Relaxed crystal structures

Al4CS4 (I-4), relaxed in r2SCAN:
{"group": "I-4", "cell": {"a": 8.011, "c": 5.151}, "sites": [["C", "2a", 0, 0, 0], ["Al", "8g", 0.1764, 0.0909, 0.2187], ["S", "8g", 0.4022, 0.2013, 1.0034]]}

Al4CS4 (Cmc21), relaxed in r2SCAN:
{"group": "Cmc2_1", "cell": {"a": 6.8, "b": 10.08, "c": 10.389}, "sites": [["Al", "8b", 0.2468, 0.8276, 0.015], ["Al", "4a", 0, 0.9328, 0.2677], ["Al", "4a", 0, 0.6408, 0.199], ["C", "4a", 0, 0.8138, 0.1149], ["S", "4a", 0, 0.4415, 0.1035], ["S", "4a", 0, 0.1648, 0.9723], ["S", "8b", 0.2236, 0.8994, 0.809]]}

Al4CO3S (Cmc21), relaxed in r2SCAN:
{"group": "Cmc2_1", "cell": {"a": 5.837, "b": 9.034, "c": 9.207}, "sites": [["Al", "8b", 0.2634, 0.8635, 0], ["Al", "4a", 0, 0.9723, 0.2657], ["Al", "4a", 0, 0.6244, 0.196], ["C", "4a", 0, 0.8246, 0.1157], ["O", "4a", 0, 0.4716, 0.0711], ["S", "4a", 0, 0.1591, -0.0126], ["O", "8b", 0.2495, 0.917, 0.8104]]}

Al4CO3S (Cmc21), relaxed in r2SCAN:
{"group": "Cmc2_1", "cell": {"a": 6.123, "b": 8.55, "c": 9.407}, "sites": [["Al", "8b", 0.2546, 0.8163, 0], ["Al", "4a", 0, 0.952, 0.2842], ["Al", "4a", 0, 0.627, 0.2505], ["C", "4a", 0, 0.7986, 0.1147], ["S", "4a", 0, 0.3839, 0.1623], ["O", "4a", 0, 0.2082, 0.9156], ["O", "8b", 0.232, 0.9266, 0.8385]]}
